Relaxed structures from a DFT study of atomic Ru adsorbed on Al-terminated RuAl(100) precovered with 7.4 Al per nm²

They can include metastable forms and reference structures, such as a clean host or a free molecule. Learned potentials proposed many of the starting structures, and made any amorphous part.

A slab (Al56Ru37), relaxed in rev-vdW-DF2 with the first 48 atoms held:
93
Lattice="10.7907 0 0 -4.1503 9.9606 0 0 0 25" pbc="T T F"
Al 0 0 6
Al 4.15 0.83 6
Al 8.3 1.66 6
Al 1.66 2.49 6
Al 5.81 3.32 6
Al -0.83 4.15 6
Al 3.32 4.98 6
Al 7.471 5.81 6
Al 0.83 6.64 6
Al 4.98 7.471 6
Al -1.66 8.3 6
Al 2.49 9.131 6
Ru 2.075 0.415 7.496
Ru 6.225 1.245 7.496
Ru -0.415 2.075 7.496
Ru 3.735 2.905 7.496
Ru 7.886 3.735 7.496
Ru 1.245 4.565 7.496
Ru 5.395 5.395 7.496
Ru -1.245 6.225 7.496
Ru 2.905 7.056 7.496
Ru 7.055 7.886 7.496
Ru 0.415 8.716 7.496
Ru 4.565 9.546 7.496
Al 0 0 8.993
Al 4.15 0.83 8.993
Al 8.3 1.66 8.993
Al 1.66 2.49 8.993
Al 5.81 3.32 8.993
Al -0.83 4.15 8.993
Al 3.32 4.98 8.993
Al 7.471 5.81 8.993
Al 0.83 6.64 8.993
Al 4.98 7.471 8.993
Al -1.66 8.3 8.993
Al 2.49 9.131 8.993
Ru 2.075 0.415 10.489
Ru 6.225 1.245 10.489
Ru -0.415 2.075 10.489
Ru 3.735 2.905 10.489
Ru 7.886 3.735 10.489
Ru 1.245 4.565 10.489
Ru 5.395 5.395 10.489
Ru -1.245 6.225 10.489
Ru 2.905 7.056 10.489
Ru 7.055 7.886 10.489
Ru 0.415 8.716 10.489
Ru 4.565 9.546 10.489
Al -0.819 4.143 11.938
Al 0.027 0.004 11.978
Al 4.136 0.839 12.026
Al 8.288 1.663 11.964
Al 1.696 2.466 11.998
Al 5.798 3.312 11.987
Al 3.326 4.954 11.977
Al 7.458 5.819 11.966
Al 0.822 6.651 11.964
Al 4.984 7.468 11.954
Al -1.657 8.316 11.987
Al 2.467 9.146 11.963
Ru 6.222 1.259 13.55
Ru -0.411 2.087 13.497
Ru 7.916 3.74 13.476
Ru 1.236 4.557 13.497
Ru 5.39 5.397 13.521
Ru -1.237 6.195 13.475
Ru 2.878 7.043 13.464
Ru 7.051 7.89 13.521
Ru 0.4 8.713 13.549
Ru 4.567 9.575 13.463
Ru 2.076 0.388 13.636
Ru 3.76 2.915 13.634
Al 4.943 7.495 14.725
Al 2.507 9.119 14.736
Al 10.734 0.042 14.843
Al -0.824 4.146 14.788
Al 3.259 5.016 14.843
Al 7.507 5.786 14.823
Al 8.322 1.692 14.855
Al 1.635 2.507 14.854
Al 5.94 3.362 14.86
Al 0.809 6.609 14.855
Al -1.648 8.164 14.86
Al 4.15 0.831 15.019
Al 5.34 5.505 16.594
Al 2.924 7.152 16.606
Al 6.934 7.895 16.594
Al 4.483 9.491 16.606
Al 2.038 0.107 16.67
Al 6.344 1.131 16.713
Al 4.005 3.059 16.672
Al 0.566 8.649 16.714
Ru 4.101 0.863 17.598

A slab (Al56Ru37), relaxed in rev-vdW-DF2 with the first 48 atoms held:
93
Lattice="10.7907 0 0 -4.1503 9.9606 0 0 0 25" pbc="T T F"
Al 0 0 6
Al 4.15 0.83 6
Al 8.3 1.66 6
Al 1.66 2.49 6
Al 5.81 3.32 6
Al -0.83 4.15 6
Al 3.32 4.98 6
Al 7.471 5.81 6
Al 0.83 6.64 6
Al 4.98 7.471 6
Al -1.66 8.3 6
Al 2.49 9.131 6
Ru 2.075 0.415 7.496
Ru 6.225 1.245 7.496
Ru -0.415 2.075 7.496
Ru 3.735 2.905 7.496
Ru 7.886 3.735 7.496
Ru 1.245 4.565 7.496
Ru 5.395 5.395 7.496
Ru -1.245 6.225 7.496
Ru 2.905 7.056 7.496
Ru 7.055 7.886 7.496
Ru 0.415 8.716 7.496
Ru 4.565 9.546 7.496
Al 0 0 8.993
Al 4.15 0.83 8.993
Al 8.3 1.66 8.993
Al 1.66 2.49 8.993
Al 5.81 3.32 8.993
Al -0.83 4.15 8.993
Al 3.32 4.98 8.993
Al 7.471 5.81 8.993
Al 0.83 6.64 8.993
Al 4.98 7.471 8.993
Al -1.66 8.3 8.993
Al 2.49 9.131 8.993
Ru 2.075 0.415 10.489
Ru 6.225 1.245 10.489
Ru -0.415 2.075 10.489
Ru 3.735 2.905 10.489
Ru 7.886 3.735 10.489
Ru 1.245 4.565 10.489
Ru 5.395 5.395 10.489
Ru -1.245 6.225 10.489
Ru 2.905 7.056 10.489
Ru 7.055 7.886 10.489
Ru 0.415 8.716 10.489
Ru 4.565 9.546 10.489
Al 3.353 4.973 11.944
Al 4.147 0.814 11.986
Al 8.292 1.673 11.979
Al 1.665 2.455 11.977
Al 5.835 3.321 11.995
Al -0.849 4.141 11.961
Al 7.459 5.815 11.991
Al 0.803 6.658 11.951
Al 5.001 7.472 11.973
Al -1.675 8.311 12.002
Al 2.481 9.154 11.961
Al -4.136 9.956 11.995
Ru 1.25 4.566 13.37
Ru 2.875 7.057 13.416
Ru 6.244 1.253 13.533
Ru -0.43 2.104 13.503
Ru 3.74 2.9 13.49
Ru -1.246 6.189 13.494
Ru 0.407 8.69 13.541
Ru 4.565 9.564 13.507
Ru 2.065 0.417 13.606
Ru 7.925 3.749 13.578
Ru 5.412 5.385 13.55
Ru 7.042 7.89 13.597
Al 3.271 4.996 14.74
Al 4.174 0.864 14.812
Al 4.883 7.464 14.78
Al 2.491 9.089 14.787
Al 10.744 0.084 14.879
Al 8.324 1.689 14.899
Al 1.595 2.579 14.883
Al 5.827 3.315 14.908
Al 7.528 5.793 14.907
Al 0.811 6.538 14.867
Al -1.631 8.209 14.87
Al -0.682 4.176 14.954
Ru 1.576 4.638 16.41
Al 2.17 0.301 16.631
Al 3.604 3.007 16.644
Al 6.906 7.981 16.635
Al 6.217 1.151 16.692
Al 5.327 5.502 16.662
Al 2.789 6.932 16.655
Al 0.483 8.772 16.651
Al 4.418 9.429 16.69
